Relaxed crystal structures

Fe3AlSb (I4/m), relaxed in r2SCAN:
{"group": "I4/m", "cell": {"a": 14.431, "c": 3.088}, "sites": [["Fe", "8h", 0.3149, 0.2328, 0], ["Fe", "8h", 0.8026, 0.5991, 0], ["Fe", "8h", 0.4351, 0.0712, 0], ["Al", "8h", 0.2938, 0.9561, 0], ["Sb", "8h", 0.1491, 0.1132, 0]]}
